Relaxed structures: P21 HfZrO4(001) [ferroelectric hafnia (100)] on Ia-3 Lu2O3(100)

4 cells of HfZrO4(001) on 1 of Lu2O3(100), with [010] along [001]; the film is strained by +1.6% and +1.2% in the plane and −0.8% along its normal. The learned potential PET-MAD placed the film on the substrate, for up to three pairs of terminations. DFT then relaxed up to 6 Å on each side of the interface, with the rest of the substrate held and the rest of the film rigid, and the same atoms of each slab alone.

The strained slab of P21 HfZrO4(001) [ferroelectric hafnia (100)] alone (32 Hf, 128 O and 32 Zr atoms), relaxed in r2SCAN+rVV10:
192
Lattice="10.2395 0 0 0 10.2395 0 0 0 33.6" pbc="T T F"
O 1.283 1.201 6.641
O 6.405 1.202 6.64
O 1.285 6.322 6.64
O 6.403 6.321 6.64
O 3.99 3.723 6.848
O 9.111 3.724 6.848
O 3.991 8.844 6.848
O 9.11 8.842 6.848
Hf 2.562 2.411 7.557
Hf 7.684 2.412 7.557
Hf 2.564 7.532 7.557
Hf 7.682 7.53 7.557
Hf 0.083 5.053 7.726
Hf 5.202 5.051 7.726
Hf 0.082 10.171 7.726
Hf 5.203 10.172 7.726
O 1.625 3.93 8.409
O 6.745 3.93 8.409
O 1.625 9.05 8.409
O 6.745 9.05 8.409
O 3.875 1.292 8.623
O 8.994 1.292 8.623
O 3.875 6.412 8.623
O 8.994 6.412 8.623
O 1.339 1.289 9.194
O 6.458 1.288 9.195
O 1.339 6.408 9.195
O 6.459 6.409 9.195
O 4.317 4.028 9.534
O 9.437 4.027 9.534
O 4.317 9.147 9.534
O 9.437 9.147 9.534
Zr 2.618 5.098 10.138
Zr 7.738 5.098 10.138
Zr 2.618 10.218 10.138
Zr 7.738 10.218 10.138
Zr 0.092 2.432 10.408
Zr 5.212 2.432 10.408
Zr 0.092 7.551 10.408
Zr 5.212 7.551 10.408
O 1.851 3.425 11.012
O 6.971 3.425 11.012
O 1.852 8.544 11.012
O 6.971 8.544 11.012
O 3.916 1.054 11.414
O 9.036 1.054 11.414
O 3.916 6.173 11.414
O 9.036 6.173 11.414
O 1.367 1.019 11.746
O 6.487 1.019 11.746
O 1.367 6.138 11.746
O 6.487 6.138 11.746
O 4.438 3.44 12.193
O 9.557 3.44 12.193
O 4.438 8.56 12.193
O 9.557 8.56 12.193
Hf 2.631 2.4 12.73
Hf 7.751 2.4 12.73
Hf 2.631 7.52 12.73
Hf 7.751 7.52 12.73
Hf 0.07 0.014 13.053
Hf 5.19 0.014 13.053
Hf 0.07 5.134 13.053
Hf 5.19 5.134 13.053
O 1.872 4.099 13.591
O 6.991 4.099 13.591
O 1.872 9.219 13.591
O 6.991 9.219 13.591
O 3.912 1.4 14.085
O 9.032 1.4 14.085
O 3.912 6.52 14.085
O 9.032 6.52 14.085
O 1.35 1.394 14.276
O 6.47 1.394 14.276
O 1.35 6.514 14.276
O 6.47 6.514 14.276
O 4.448 4.133 14.788
O 9.568 4.133 14.788
O 4.448 9.252 14.788
O 9.568 9.252 14.788
Zr 2.619 0.013 15.336
Zr 7.739 0.013 15.336
Zr 2.619 5.133 15.336
Zr 7.739 5.133 15.336
Zr 0.062 2.418 15.652
Zr 5.182 2.418 15.652
Zr 0.062 7.538 15.652
Zr 5.182 7.538 15.652
O 1.901 3.418 16.203
O 7.021 3.418 16.203
O 1.901 8.538 16.203
O 7.021 8.538 16.203
O 3.917 1.035 16.711
O 9.036 1.035 16.711
O 3.917 6.155 16.711
O 9.036 6.155 16.711
O 1.356 1.026 16.904
O 6.476 1.026 16.904
O 1.356 6.146 16.904
O 6.476 6.146 16.904
O 4.438 3.441 17.4
O 9.557 3.441 17.4
O 4.438 8.561 17.4
O 9.557 8.561 17.4
Hf 2.631 2.401 17.937
Hf 7.751 2.401 17.937
Hf 2.631 7.521 17.937
Hf 7.751 7.521 17.937
Hf 0.07 0.015 18.261
Hf 5.19 0.015 18.261
Hf 0.07 5.135 18.261
Hf 5.19 5.135 18.261
O 1.872 4.1 18.798
O 6.991 4.1 18.798
O 1.872 9.22 18.798
O 6.991 9.22 18.798
O 3.912 1.401 19.293
O 9.032 1.401 19.293
O 3.912 6.521 19.293
O 9.032 6.521 19.293
O 1.35 1.395 19.484
O 6.47 1.395 19.484
O 1.35 6.515 19.484
O 6.47 6.515 19.484
O 4.448 4.134 19.995
O 9.568 4.134 19.995
O 4.448 9.253 19.995
O 9.568 9.253 19.995
Zr 2.619 0.014 20.543
Zr 7.739 0.014 20.543
Zr 2.619 5.134 20.543
Zr 7.739 5.134 20.543
Zr 0.062 2.419 20.86
Zr 5.182 2.419 20.86
Zr 0.062 7.539 20.86
Zr 5.182 7.539 20.86
O 1.901 3.419 21.41
O 7.021 3.419 21.41
O 1.901 8.539 21.41
O 7.021 8.539 21.41
O 3.926 1.048 21.857
O 9.046 1.048 21.857
O 3.926 6.168 21.857
O 9.046 6.168 21.857
O 1.362 1.043 22.2
O 6.482 1.043 22.2
O 1.362 6.163 22.2
O 6.482 6.163 22.2
O 4.382 3.482 22.585
O 9.502 3.482 22.585
O 4.382 8.601 22.585
O 9.502 8.601 22.585
Hf 2.66 2.427 23.171
Hf 7.78 2.427 23.171
Hf 2.66 7.547 23.171
Hf 7.78 7.547 23.171
Hf 0.078 5.112 23.471
Hf 5.198 5.112 23.471
Hf 0.078 10.232 23.471
Hf 5.198 10.232 23.471
O 1.729 3.976 24.084
O 6.848 3.976 24.084
O 1.729 9.096 24.084
O 6.848 9.096 24.084
O 3.936 1.343 24.384
O 9.056 1.343 24.384
O 3.936 6.462 24.384
O 9.056 6.462 24.384
O 1.361 1.294 24.933
O 6.48 1.294 24.933
O 1.361 6.414 24.933
O 6.48 6.414 24.933
O 4.25 4.011 25.189
O 9.369 4.011 25.189
O 4.25 9.131 25.189
O 9.369 9.131 25.189
Zr 2.689 5.095 25.889
Zr 7.809 5.095 25.889
Zr 2.689 10.215 25.889
Zr 7.809 10.215 25.889
Zr 0.074 2.464 26.016
Zr 5.194 2.464 26.016
Zr 0.074 7.584 26.016
Zr 5.194 7.584 26.016
O 1.49 3.764 26.798
O 6.61 3.764 26.798
O 1.49 8.884 26.798
O 6.61 8.884 26.798
O 3.912 1.268 26.965
O 9.031 1.268 26.965
O 3.912 6.388 26.965
O 9.031 6.388 26.965

The interface (32 Hf, 64 Lu, 224 O and 32 Zr atoms), relaxed in r2SCAN+rVV10:
352
Lattice="10.2395 0 0 0 10.2395 0 0 0 57.6" pbc="T T F"
O 6.517 3.846 7.009
O 8.832 6.405 7.006
Lu 7.676 5.127 8.148
Lu 5.659 2.553 8.242
Lu 9.704 7.688 8.244
Lu 2.559 0.004 8.634
O 3.798 1.747 9.029
O 1.325 8.504 9.029
O 6.686 1.093 9.318
O 9.054 3.707 9.302
O 6.299 6.54 9.299
O 8.674 9.147 9.316
O 1.27 1.055 9.809
O 6.228 3.75 9.847
O 9.127 6.491 9.845
O 3.849 9.192 9.809
Lu 7.818 2.479 10.541
Lu 7.538 7.766 10.539
Lu 5.226 0.359 10.65
Lu 2.593 2.447 10.735
Lu 2.527 7.798 10.736
Lu 10.132 9.886 10.65
Lu 9.99 4.841 10.767
Lu 5.369 5.402 10.767
O 9.189 1.201 11.732
O 3.978 3.891 11.687
O 1.143 6.353 11.686
O 6.17 9.043 11.732
O 3.575 1.12 12.015
O 1.203 3.571 11.982
O 3.92 6.671 11.981
O 1.545 9.122 12.015
O 8.62 3.979 12.097
O 6.742 6.266 12.095
O 6.389 1.565 12.162
O 8.974 8.679 12.162
Lu 7.679 0.001 12.944
Lu 2.561 5.123 12.873
Lu 4.814 2.562 13.253
Lu 9.9 2.554 13.261
Lu 0.304 7.681 13.253
Lu 5.458 7.688 13.26
Lu 2.559 0 13.608
Lu 7.678 5.121 13.648
O 1.23 1.562 14.396
O 6.349 3.558 14.396
O 9.01 6.682 14.396
O 3.89 8.678 14.396
O 8.678 1.11 14.516
O 3.558 4.01 14.516
O 1.562 6.229 14.516
O 6.682 9.13 14.516
O 4.01 1.23 14.848
O 9.13 3.89 14.848
O 6.229 6.349 14.848
O 1.11 9.01 14.848
Lu 0 0.339 15.846
Lu 2.56 2.56 15.846
Lu 7.68 2.56 15.846
Lu 5.12 4.78 15.846
Lu 0 5.459 15.846
Lu 2.56 7.68 15.846
Lu 7.68 7.68 15.846
Lu 5.12 9.9 15.846
O 6.229 1.23 16.844
O 1.11 3.89 16.844
O 4.01 6.349 16.844
O 9.13 9.01 16.844
O 1.562 1.11 17.176
O 6.682 4.01 17.176
O 8.678 6.229 17.176
O 3.558 9.13 17.176
O 9.01 1.562 17.296
O 3.89 3.558 17.296
O 1.23 6.682 17.296
O 6.349 8.678 17.296
Lu 7.68 0 18.067
Lu 2.56 5.12 18.067
Lu 0.339 2.56 18.406
Lu 5.459 2.56 18.406
Lu 4.78 7.68 18.406
Lu 9.9 7.68 18.406
Lu 2.56 0 18.745
Lu 7.68 5.12 18.745
O 3.89 1.562 19.516
O 9.01 3.558 19.516
O 6.349 6.682 19.516
O 1.23 8.678 19.516
O 6.682 1.11 19.636
O 1.562 4.01 19.636
O 3.558 6.229 19.636
O 8.678 9.13 19.636
O 1.11 1.23 19.968
O 6.229 3.89 19.968
O 9.13 6.349 19.968
O 4.01 9.01 19.968
Lu 5.12 0.339 20.966
Lu 2.56 2.56 20.966
Lu 7.68 2.56 20.966
Lu 0 4.78 20.966
Lu 5.12 5.459 20.966
Lu 2.56 7.68 20.966
Lu 7.68 7.68 20.966
Lu 0 9.9 20.966
O 9.13 1.23 21.964
O 4.01 3.89 21.964
O 1.11 6.349 21.964
O 6.229 9.01 21.964
O 3.558 1.11 22.296
O 8.678 4.01 22.296
O 6.682 6.229 22.296
O 1.562 9.13 22.296
O 6.349 1.562 22.416
O 1.23 3.558 22.416
O 3.89 6.682 22.416
O 9.01 8.678 22.416
Lu 2.561 5.12 23.129
Lu 7.677 10.236 23.159
Lu 4.766 2.543 23.537
Lu 9.922 2.557 23.53
Lu 0.354 7.695 23.534
Lu 5.435 7.68 23.537
Lu 7.673 5.117 23.938
Lu 2.564 10.235 23.869
O 1.244 1.558 24.602
O 3.878 8.671 24.632
O 8.688 1.098 24.725
O 3.498 3.991 24.687
O 1.628 6.254 24.679
O 6.667 9.133 24.736
O 6.308 3.577 24.812
O 9.035 6.661 24.798
O 4.03 1.212 25.069
O 9.102 3.874 25.116
O 6.239 6.357 25.124
O 1.1 9.016 25.065
Lu 7.684 2.363 26.014
Lu 4.873 4.819 26.007
Lu 0.236 5.421 25.973
Lu 7.658 7.859 26.028
Lu 0.04 0.308 26.106
Lu 5.067 9.907 26.141
Lu 2.607 2.479 26.181
Lu 2.518 7.763 26.206
O 6.402 1.048 26.977
O 8.956 9.17 26.971
O 1.127 3.858 27.077
O 3.984 6.379 27.135
O 1.463 1.167 27.368
O 3.866 3.677 27.422
O 1.227 6.561 27.39
O 3.663 9.049 27.438
O 8.926 1.653 27.617
O 6.416 8.574 27.64
Lu 2.529 5.125 28.34
Lu 7.681 10.234 28.303
Lu 0.357 2.486 28.543
Lu 4.775 7.723 28.625
O 1.469 3.871 29.812
O 3.705 6.232 29.918
O 6.634 1.068 30.145
O 6.401 6.661 30.091
O 1.063 1.244 30.212
O 9.095 3.51 30.204
O 8.867 9.138 30.211
O 1.006 6.493 30.267
O 4.115 8.899 30.389
O 4.122 3.592 30.538
Zr 2.474 2.581 31.129
Zr 7.675 2.467 31.209
Zr 0.148 4.91 31.198
Zr 2.521 7.417 31.177
Zr 7.724 7.632 31.189
Zr 5.03 5.222 31.272
Zr 0.029 10.163 31.337
Zr 5.17 0.017 31.386
O 6.732 4.106 31.836
O 1.665 9.128 31.915
O 6.739 9.157 32.044
O 8.938 6.284 32.107
O 8.927 1.225 32.285
O 3.8 1.316 32.255
O 1.591 3.942 32.283
O 3.824 6.497 32.504
O 6.406 6.499 32.727
O 1.25 1.288 32.776
O 6.388 1.377 32.766
O 1.29 6.4 32.779
O 9.245 3.849 32.971
O 9.286 8.971 33.002
O 4.253 4.063 33.141
O 4.294 9.17 33.126
Hf 7.666 5.101 33.593
Hf 2.575 10.233 33.678
Hf 7.656 10.236 33.702
Hf 2.564 5.117 33.802
Hf 0.038 2.417 34.005
Hf 5.113 2.456 34.001
Hf 0.037 7.507 33.998
Hf 5.134 7.527 34.026
O 6.872 3.476 34.544
O 1.765 8.565 34.552
O 6.887 8.588 34.601
O 1.74 3.456 34.676
O 8.973 6.129 34.913
O 3.846 1.043 34.978
O 8.983 1.018 34.97
O 3.855 6.144 35.081
O 1.304 1.013 35.307
O 6.42 1.038 35.297
O 1.292 6.156 35.315
O 6.414 6.161 35.288
O 4.385 3.408 35.763
O 9.504 3.408 35.763
O 4.385 8.527 35.763
O 9.504 8.527 35.763
Zr 2.555 2.408 36.311
Zr 7.675 2.408 36.311
Zr 2.555 7.527 36.311
Zr 7.675 7.527 36.311
Zr 5.118 0.002 36.628
Zr 10.238 0.002 36.628
Zr 5.118 5.122 36.628
Zr 10.238 5.122 36.628
O 1.837 4.122 37.178
O 6.957 4.122 37.178
O 1.837 9.242 37.178
O 6.957 9.242 37.178
O 3.853 1.385 37.687
O 8.973 1.385 37.687
O 3.853 6.505 37.687
O 8.973 6.505 37.687
O 1.292 1.395 37.879
O 6.412 1.395 37.879
O 1.292 6.514 37.879
O 6.412 6.514 37.879
O 4.374 4.099 38.376
O 9.494 4.099 38.376
O 4.374 9.219 38.376
O 9.494 9.219 38.376
Hf 2.568 0.019 38.913
Hf 7.688 0.019 38.913
Hf 2.568 5.139 38.913
Hf 7.688 5.139 38.913
Hf 0.006 2.405 39.236
Hf 5.126 2.405 39.236
Hf 0.006 7.525 39.236
Hf 5.126 7.525 39.236
O 1.808 3.44 39.773
O 6.928 3.44 39.773
O 1.808 8.56 39.773
O 6.928 8.56 39.773
O 3.848 1.019 40.268
O 8.968 1.019 40.268
O 3.848 6.138 40.268
O 8.968 6.138 40.268
O 1.286 1.025 40.459
O 6.406 1.025 40.459
O 1.286 6.145 40.459
O 6.406 6.145 40.459
O 4.385 3.406 40.971
O 9.504 3.406 40.971
O 4.385 8.526 40.971
O 9.504 8.526 40.971
Zr 2.555 2.406 41.519
Zr 7.675 2.406 41.519
Zr 2.555 7.526 41.519
Zr 7.675 7.526 41.519
Zr 5.118 0.001 41.835
Zr 10.238 0.001 41.835
Zr 5.118 5.121 41.835
Zr 10.238 5.121 41.835
O 1.837 4.121 42.385
O 6.957 4.121 42.385
O 1.837 9.24 42.385
O 6.957 9.24 42.385
O 3.853 1.384 42.894
O 8.973 1.384 42.894
O 3.853 6.504 42.894
O 8.973 6.504 42.894
O 1.292 1.393 43.087
O 6.412 1.393 43.087
O 1.292 6.513 43.087
O 6.412 6.513 43.087
O 4.374 4.098 43.583
O 9.494 4.098 43.583
O 4.374 9.217 43.583
O 9.494 9.217 43.583
Hf 2.568 0.018 44.12
Hf 7.688 0.018 44.12
Hf 2.568 5.138 44.12
Hf 7.688 5.138 44.12
Hf 0.006 2.404 44.444
Hf 5.126 2.404 44.444
Hf 0.006 7.524 44.444
Hf 5.126 7.524 44.444
O 1.808 3.439 44.981
O 6.928 3.439 44.981
O 1.808 8.559 44.981
O 6.928 8.559 44.981
O 3.866 1.023 45.423
O 8.986 1.023 45.423
O 3.866 6.143 45.423
O 8.986 6.143 45.423
O 1.297 1.048 45.761
O 6.417 1.048 45.761
O 1.297 6.168 45.761
O 6.417 6.168 45.761
O 4.337 3.433 46.16
O 9.456 3.433 46.16
O 4.337 8.552 46.16
O 9.456 8.552 46.16
Zr 2.588 2.434 46.766
Zr 7.707 2.434 46.766
Zr 2.588 7.553 46.766
Zr 7.707 7.553 46.766
Zr 5.114 5.101 47.035
Zr 10.234 5.101 47.035
Zr 5.114 10.22 47.035
Zr 10.234 10.22 47.035
O 1.671 4.005 47.655
O 6.791 4.005 47.655
O 1.671 9.125 47.655
O 6.791 9.125 47.655
O 3.823 1.276 47.975
O 8.943 1.276 47.975
O 3.823 6.396 47.975
O 8.943 6.396 47.975
O 1.248 1.282 48.558
O 6.367 1.282 48.558
O 1.248 6.401 48.558
O 6.367 6.401 48.558
O 4.115 3.922 48.77
O 9.235 3.922 48.77
O 4.115 9.042 48.77
O 9.235 9.042 48.77
Hf 2.579 5.05 49.454
Hf 7.699 5.05 49.454
Hf 2.579 10.17 49.454
Hf 7.699 10.17 49.454
Hf 5.069 2.416 49.626
Hf 10.189 2.416 49.626
Hf 5.069 7.536 49.626
Hf 10.189 7.536 49.626
O 1.362 3.719 50.349
O 6.482 3.719 50.349
O 1.362 8.839 50.349
O 6.482 8.839 50.349
O 3.784 1.197 50.538
O 8.903 1.197 50.538
O 3.784 6.316 50.538
O 8.903 6.316 50.538

The strained slab of P21 HfZrO4(001) [ferroelectric hafnia (100)] alone (32 Hf, 128 O and 32 Zr atoms), relaxed in r2SCAN+rVV10:
192
Lattice="10.2395 0 0 0 10.2395 0 0 0 33.6" pbc="T T F"
O 1.15 1.275 6.654
O 6.89 1.623 6.655
O 9.444 4.152 6.719
O 6.27 6.394 6.655
O 1.772 6.741 6.655
O 4.326 9.271 6.718
O 4.01 3.594 6.799
O 9.132 8.713 6.799
Zr 5.572 0.424 7.566
Zr 2.497 2.406 7.6
Zr 8.216 2.864 7.612
Zr 0.453 5.545 7.566
Zr 7.617 7.526 7.6
Zr 3.097 7.983 7.612
Zr 5.137 4.987 7.681
Zr 0.018 10.107 7.681
O 1.695 4.119 8.331
O 6.83 4.098 8.349
O 1.711 9.217 8.348
O 6.816 9.238 8.331
O 3.936 1.31 8.638
O 9.057 6.43 8.64
O 9.069 1.283 8.673
O 3.951 6.403 8.674
O 1.402 1.411 9.229
O 6.523 6.531 9.23
O 6.444 1.339 9.264
O 1.325 6.46 9.263
O 9.195 3.788 9.452
O 4.281 3.993 9.509
O 4.076 8.908 9.452
O 9.401 9.113 9.51
Hf 2.586 5.095 10.112
Hf 7.699 5.089 10.108
Hf 2.579 10.209 10.108
Hf 7.706 10.215 10.111
Hf 0.024 2.371 10.432
Hf 5.141 2.405 10.434
Hf 0.021 7.524 10.434
Hf 5.144 7.491 10.432
O 1.741 3.486 10.991
O 6.843 3.489 11.013
O 1.723 8.609 11.013
O 6.861 8.606 10.991
O 3.853 1.009 11.389
O 8.967 1.017 11.41
O 3.847 6.136 11.41
O 8.973 6.128 11.389
O 1.29 1.039 11.735
O 6.413 1.044 11.749
O 1.294 6.163 11.749
O 6.409 6.159 11.735
O 4.377 3.406 12.182
O 9.496 3.406 12.182
O 4.377 8.525 12.182
O 9.496 8.525 12.182
Zr 2.547 2.406 12.73
Zr 7.667 2.406 12.73
Zr 2.547 7.526 12.73
Zr 7.667 7.526 12.73
Zr 5.11 0 13.046
Zr 10.23 0 13.046
Zr 5.11 5.12 13.046
Zr 10.23 5.12 13.046
O 1.829 4.12 13.597
O 6.949 4.12 13.597
O 1.829 9.24 13.597
O 6.949 9.24 13.597
O 3.845 1.383 14.105
O 8.965 1.383 14.105
O 3.845 6.503 14.105
O 8.965 6.503 14.105
O 1.284 1.393 14.298
O 6.404 1.393 14.298
O 1.284 6.512 14.298
O 6.404 6.512 14.298
O 4.366 4.097 14.794
O 9.486 4.097 14.794
O 4.366 9.217 14.794
O 9.486 9.217 14.794
Hf 2.56 0.017 15.331
Hf 7.679 0.017 15.331
Hf 2.56 5.137 15.331
Hf 7.679 5.137 15.331
Hf 5.118 2.404 15.655
Hf 10.238 2.404 15.655
Hf 5.118 7.523 15.655
Hf 10.238 7.523 15.655
O 1.8 3.438 16.192
O 6.92 3.438 16.192
O 1.8 8.558 16.192
O 6.92 8.558 16.192
O 3.84 1.017 16.687
O 8.96 1.017 16.687
O 3.84 6.137 16.687
O 8.96 6.137 16.687
O 1.278 1.023 16.878
O 6.398 1.023 16.878
O 1.278 6.143 16.878
O 6.398 6.143 16.878
O 4.377 3.405 17.389
O 9.496 3.405 17.389
O 4.377 8.524 17.389
O 9.496 8.524 17.389
Zr 2.547 2.405 17.937
Zr 7.667 2.405 17.937
Zr 2.547 7.524 17.937
Zr 7.667 7.524 17.937
Zr 5.11 -0.001 18.254
Zr 10.23 -0.001 18.254
Zr 5.11 5.119 18.254
Zr 10.23 5.119 18.254
O 1.829 4.119 18.804
O 6.949 4.119 18.804
O 1.829 9.239 18.804
O 6.949 9.239 18.804
O 3.845 1.382 19.313
O 8.965 1.382 19.313
O 3.845 6.502 19.313
O 8.965 6.502 19.313
O 1.284 1.391 19.505
O 6.404 1.391 19.505
O 1.284 6.511 19.505
O 6.404 6.511 19.505
O 4.366 4.096 20.002
O 9.486 4.096 20.002
O 4.366 9.216 20.002
O 9.486 9.216 20.002
Hf 2.56 0.016 20.538
Hf 7.679 0.016 20.538
Hf 2.56 5.136 20.538
Hf 7.679 5.136 20.538
Hf 5.118 2.402 20.862
Hf 10.238 2.402 20.862
Hf 5.118 7.522 20.862
Hf 10.238 7.522 20.862
O 1.8 3.437 21.399
O 6.92 3.437 21.399
O 1.8 8.557 21.399
O 6.92 8.557 21.399
O 3.858 1.022 21.841
O 8.978 1.022 21.841
O 3.858 6.141 21.841
O 8.978 6.141 21.841
O 1.289 1.047 22.179
O 6.409 1.047 22.179
O 1.289 6.166 22.179
O 6.409 6.166 22.179
O 4.329 3.431 22.578
O 9.448 3.431 22.578
O 4.329 8.551 22.578
O 9.448 8.551 22.578
Zr 2.58 2.432 23.184
Zr 7.699 2.432 23.184
Zr 2.58 7.551 23.184
Zr 7.699 7.551 23.184
Zr 5.106 5.099 23.453
Zr 10.226 5.099 23.453
Zr 5.106 10.219 23.453
Zr 10.226 10.219 23.453
O 1.663 4.004 24.073
O 6.783 4.004 24.073
O 1.663 9.123 24.073
O 6.783 9.123 24.073
O 3.815 1.275 24.394
O 8.934 1.275 24.394
O 3.815 6.394 24.394
O 8.934 6.394 24.394
O 1.24 1.28 24.977
O 6.359 1.28 24.977
O 1.24 6.4 24.977
O 6.359 6.4 24.977
O 4.107 3.92 25.188
O 9.227 3.92 25.188
O 4.107 9.04 25.188
O 9.227 9.04 25.188
Hf 2.571 5.048 25.873
Hf 7.691 5.048 25.873
Hf 2.571 10.168 25.873
Hf 7.691 10.168 25.873
Hf 5.061 2.414 26.044
Hf 10.181 2.414 26.044
Hf 5.061 7.534 26.044
Hf 10.181 7.534 26.044
O 1.354 3.718 26.768
O 6.474 3.718 26.768
O 1.354 8.837 26.768
O 6.474 8.837 26.768
O 3.776 1.195 26.957
O 8.895 1.195 26.957
O 3.776 6.315 26.957
O 8.895 6.315 26.957
